Relaxed structures from a DFT study of O3 adsorbed on Ge(100)-(2×1), with one OH and one H on each dimer, and every OH on the same side of the row

They can include metastable forms and reference structures, such as a clean host or a free molecule. Learned potentials proposed many of the starting structures, and made any amorphous part.

A slab (Ge56H24O7), relaxed in r2SCAN+rVV10 with the first 32 atoms held:
87
Lattice="11.3135 0 0 0 11.3135 0 0 0 28" pbc="T T F"
H 3.679 0.85 5.012
H 9.329 0.845 5
H 4.81 1.982 5.005
H 10.466 1.981 5.005
H 0.845 3.673 5
H 6.507 3.678 5.011
H 1.98 4.81 5.005
H 7.639 4.811 5.005
H 3.673 6.502 5
H 9.335 6.507 5.012
H 4.809 7.638 5.005
H 10.467 7.639 5.005
H 0.85 9.335 5.012
H 6.502 9.33 5
H 1.982 10.467 5.005
H 7.637 10.466 5.005
Ge 2.828 0 5.94
Ge 8.485 0 5.94
Ge 0 2.828 5.94
Ge 5.657 2.828 5.94
Ge 2.828 5.657 5.94
Ge 8.485 5.657 5.94
Ge 0 8.485 5.94
Ge 5.657 8.485 5.94
Ge 1.414 1.414 7.354
Ge 7.071 1.414 7.354
Ge 4.243 4.243 7.354
Ge 9.899 4.243 7.354
Ge 1.414 7.071 7.354
Ge 7.071 7.071 7.354
Ge 4.243 9.899 7.354
Ge 9.899 9.899 7.354
Ge 8.475 2.815 8.73
Ge 0.011 0 8.753
Ge 2.815 2.85 8.76
Ge 0.031 5.641 8.752
Ge 5.626 5.679 8.767
Ge 2.837 8.476 8.803
Ge 8.464 8.508 8.757
Ge 5.675 11.295 8.763
Ge 4.266 1.441 10.104
Ge 9.86 1.38 10.139
Ge 7.066 4.244 10.091
Ge 9.929 7.092 10.073
Ge 1.415 4.237 10.24
Ge 7.055 9.885 10.245
Ge 1.449 9.958 10.188
Ge 4.215 7.027 10.29
Ge 8.505 5.669 11.405
Ge 5.701 2.802 11.495
Ge 11.19 2.844 11.548
Ge 0.027 8.471 11.49
Ge 2.877 0.127 11.586
Ge 8.546 11.266 11.649
Ge 5.615 8.492 11.704
Ge 2.811 5.586 11.797
Ge 1.167 1.339 12.947
Ge 9.843 4.34 12.947
Ge 7.148 6.998 12.916
Ge 7.149 1.46 12.952
Ge 9.937 9.759 13.032
Ge 4.372 4.09 13.11
Ge 1.359 7.148 13.07
Ge 4.191 10.006 13.077
O 1.439 2.798 14.103
Ge 8.046 3.34 14.236
Ge 6.294 5.141 14.211
Ge 5.551 0.289 14.343
Ge 10.796 6.152 14.277
Ge 8.969 7.883 14.258
Ge 2.305 9.042 14.325
Ge 0.447 10.743 14.298
Ge 4.241 2.307 14.846
O 2.726 1.444 15.436
O 1.629 2.385 15.463
H 6.155 11.05 15.642
H 8.44 2.97 15.673
H 11.125 5.721 15.713
H 2.657 8.686 15.776
O 6.027 5.793 15.86
O 8.402 8.319 15.898
O 11.227 11.249 15.921
H 0.408 0.725 16.178
H 7.724 7.69 16.182
O 4.814 3.206 16.305
H 5.608 5.091 16.382
H 4.778 2.653 17.093

A slab (Ge56H24O7), relaxed in r2SCAN+rVV10 with the first 32 atoms held:
87
Lattice="11.3135 0 0 0 11.3135 0 0 0 28" pbc="T T F"
H 3.679 0.85 5.012
H 9.329 0.845 5
H 4.81 1.982 5.005
H 10.466 1.981 5.005
H 0.845 3.673 5
H 6.507 3.678 5.011
H 1.98 4.81 5.005
H 7.639 4.811 5.005
H 3.673 6.502 5
H 9.335 6.507 5.012
H 4.809 7.638 5.005
H 10.467 7.639 5.005
H 0.85 9.335 5.012
H 6.502 9.33 5
H 1.982 10.467 5.005
H 7.637 10.466 5.005
Ge 2.828 0 5.94
Ge 8.485 0 5.94
Ge 0 2.828 5.94
Ge 5.657 2.828 5.94
Ge 2.828 5.657 5.94
Ge 8.485 5.657 5.94
Ge 0 8.485 5.94
Ge 5.657 8.485 5.94
Ge 1.414 1.414 7.354
Ge 7.071 1.414 7.354
Ge 4.243 4.243 7.354
Ge 9.899 4.243 7.354
Ge 1.414 7.071 7.354
Ge 7.071 7.071 7.354
Ge 4.243 9.899 7.354
Ge 9.899 9.899 7.354
Ge 2.824 8.478 8.722
Ge 11.274 0.038 8.77
Ge 8.53 2.787 8.753
Ge 2.809 2.851 8.768
Ge 0.004 5.654 8.788
Ge 5.638 5.675 8.754
Ge 8.468 8.497 8.768
Ge 5.696 11.285 8.762
Ge 4.265 1.415 10.084
Ge 7.088 4.219 10.06
Ge 1.418 9.913 10.068
Ge 4.182 7.07 10.173
Ge 9.883 7.089 10.164
Ge 9.841 1.364 10.299
Ge 1.401 4.24 10.266
Ge 7.083 9.879 10.26
Ge 2.822 0.026 11.438
Ge 5.729 2.788 11.448
Ge 8.468 5.592 11.5
Ge 0.071 8.491 11.489
Ge 5.495 8.546 11.594
Ge 11.27 2.84 11.712
Ge 2.854 5.656 11.695
Ge 8.476 11.204 11.827
Ge 6.903 6.988 12.794
Ge 4.408 4.181 12.942
Ge 1.564 1.456 12.972
Ge 7.04 1.451 13.036
Ge 1.408 7.142 13.038
Ge 4.153 10.01 12.987
Ge 10.275 10.031 13.026
Ge 9.795 4.31 13.092
O 8.103 8.3 13.271
O 7.379 9.531 13.66
Ge 3.463 2.331 14.174
Ge 5.17 0.496 14.267
Ge 10.898 6.127 14.325
Ge 2.388 9.007 14.308
Ge 0.783 10.929 14.296
Ge 8.025 3.221 14.393
O 6.554 6.448 14.447
Ge 9.557 8.234 14.487
Ge 6.067 4.744 14.652
H 5.476 0.129 15.726
H 2.807 8.644 15.739
H 8.51 2.715 15.758
O 3.087 2.995 15.821
H 11.308 5.735 15.751
O 0.332 0.201 15.936
H 8.022 9.044 15.891
O 8.808 8.501 16.062
H 4.588 4.135 16.311
O 5.388 4.689 16.278
H 2.561 2.387 16.353
H 11.128 10.869 16.43

A slab (Ge56H24O7), relaxed in r2SCAN+rVV10 with the first 32 atoms held:
87
Lattice="11.3135 0 0 0 11.3135 0 0 0 28" pbc="T T F"
H 3.679 0.85 5.012
H 9.329 0.845 5
H 4.81 1.982 5.005
H 10.466 1.981 5.005
H 0.845 3.673 5
H 6.507 3.678 5.011
H 1.98 4.81 5.005
H 7.639 4.811 5.005
H 3.673 6.502 5
H 9.335 6.507 5.012
H 4.809 7.638 5.005
H 10.467 7.639 5.005
H 0.85 9.335 5.012
H 6.502 9.33 5
H 1.982 10.467 5.005
H 7.637 10.466 5.005
Ge 2.828 0 5.94
Ge 8.485 0 5.94
Ge 0 2.828 5.94
Ge 5.657 2.828 5.94
Ge 2.828 5.657 5.94
Ge 8.485 5.657 5.94
Ge 0 8.485 5.94
Ge 5.657 8.485 5.94
Ge 1.414 1.414 7.354
Ge 7.071 1.414 7.354
Ge 4.243 4.243 7.354
Ge 9.899 4.243 7.354
Ge 1.414 7.071 7.354
Ge 7.071 7.071 7.354
Ge 4.243 9.899 7.354
Ge 9.899 9.899 7.354
Ge 11.283 0.031 8.749
Ge 2.816 2.836 8.756
Ge 8.482 2.842 8.768
Ge 0.012 5.64 8.764
Ge 5.648 5.664 8.77
Ge 2.877 8.45 8.76
Ge 8.495 8.484 8.757
Ge 5.653 11.295 8.762
Ge 1.432 9.915 10.047
Ge 4.227 1.414 10.13
Ge 9.867 7.017 10.137
Ge 9.893 1.44 10.227
Ge 1.429 4.24 10.223
Ge 7.104 4.296 10.155
Ge 7.049 9.859 10.195
Ge 4.27 7.061 10.271
Ge 0.08 8.455 11.389
Ge 5.662 2.84 11.467
Ge 2.78 11.296 11.496
Ge 8.41 0.028 11.6
Ge 8.33 5.832 11.62
Ge 11.27 2.896 11.682
Ge 2.842 5.623 11.699
Ge 5.689 8.486 11.729
Ge 9.851 9.724 12.78
Ge 1.505 1.459 13.022
Ge 6.999 1.489 13.011
Ge 4.344 4.178 13.039
Ge 9.781 4.391 12.964
Ge 1.351 7.104 12.989
Ge 4.212 9.999 12.978
Ge 6.888 7.218 13.521
Ge 11.296 11.17 14.035
Ge 5.165 0.496 14.294
Ge 3.427 2.312 14.322
Ge 8.031 3.311 14.27
Ge 10.812 6.175 14.29
Ge 9.081 7.987 14.312
Ge 2.846 8.505 14.314
Ge 6.219 5.019 14.407
O 3.993 7.19 14.892
O 6.012 8.398 14.921
H 2.221 9.128 15.577
H 5.522 0.104 15.734
H 8.424 2.896 15.695
H 11.211 5.831 15.731
O 5.039 7.788 15.741
O 11.093 11.047 15.773
O 2.945 2.877 15.947
O 9.101 8.861 15.912
H 10.417 10.366 15.981
O 5.913 5.064 16.16
H 8.194 8.937 16.239
H 5.417 5.867 16.372
H 2.732 2.151 16.542

A slab (Ge56H24O4), relaxed in r2SCAN+rVV10 with the first 32 atoms held:
84
Lattice="11.3135 0 0 0 11.3135 0 0 0 28" pbc="T T F"
H 3.679 0.85 5.012
H 9.329 0.845 5
H 4.81 1.982 5.005
H 10.466 1.981 5.005
H 0.845 3.673 5
H 6.507 3.678 5.011
H 1.98 4.81 5.005
H 7.639 4.811 5.005
H 3.673 6.502 5
H 9.335 6.507 5.012
H 4.809 7.638 5.005
H 10.467 7.639 5.005
H 0.85 9.335 5.012
H 6.502 9.33 5
H 1.982 10.467 5.005
H 7.637 10.466 5.005
Ge 2.828 0 5.94
Ge 8.485 0 5.94
Ge 0 2.828 5.94
Ge 5.657 2.828 5.94
Ge 2.828 5.657 5.94
Ge 8.485 5.657 5.94
Ge 0 8.485 5.94
Ge 5.657 8.485 5.94
Ge 1.414 1.414 7.354
Ge 7.071 1.414 7.354
Ge 4.243 4.243 7.354
Ge 9.899 4.243 7.354
Ge 1.414 7.071 7.354
Ge 7.071 7.071 7.354
Ge 4.243 9.899 7.354
Ge 9.899 9.899 7.354
Ge 11.292 0.024 8.755
Ge 2.81 2.84 8.766
Ge 8.507 2.816 8.756
Ge 0.014 5.638 8.758
Ge 5.634 5.681 8.76
Ge 2.857 8.467 8.762
Ge 8.471 8.502 8.765
Ge 5.663 11.293 8.76
Ge 4.226 1.393 10.119
Ge 7.08 4.255 10.089
Ge 9.911 7.073 10.112
Ge 1.424 9.916 10.084
Ge 9.902 1.42 10.24
Ge 1.414 4.246 10.236
Ge 7.051 9.887 10.233
Ge 4.246 7.071 10.256
Ge 5.682 2.809 11.433
Ge 8.482 5.668 11.482
Ge 0.074 8.465 11.456
Ge 2.814 11.285 11.521
Ge 8.455 0.013 11.658
Ge 11.297 2.855 11.696
Ge 2.807 5.665 11.694
Ge 5.641 8.502 11.72
Ge 4.326 4.167 12.934
Ge 9.925 9.78 12.887
Ge 1.5 1.416 13.03
Ge 6.999 1.48 13.013
Ge 9.823 4.329 13.027
Ge 7.125 7.01 13.039
Ge 1.434 7.201 13.064
Ge 4.099 9.886 13.074
Ge 5.149 0.459 14.249
Ge 3.447 2.313 14.247
Ge 6.171 5.101 14.241
Ge 9.06 7.949 14.236
Ge 0.222 11.023 14.21
Ge 7.969 3.337 14.279
Ge 10.851 6.179 14.254
H 1.403 9.878 14.643
Ge 2.668 8.635 14.723
H 5.519 0.168 15.715
H 8.323 2.971 15.728
H 11.16 5.824 15.719
O 10.946 0.206 15.815
O 8.796 8.72 15.849
O 3.177 3.025 15.884
O 5.669 5.592 15.895
H 10.283 10.893 16.135
H 4.99 4.991 16.228
H 2.772 2.403 16.498
H 8.331 8.139 16.461
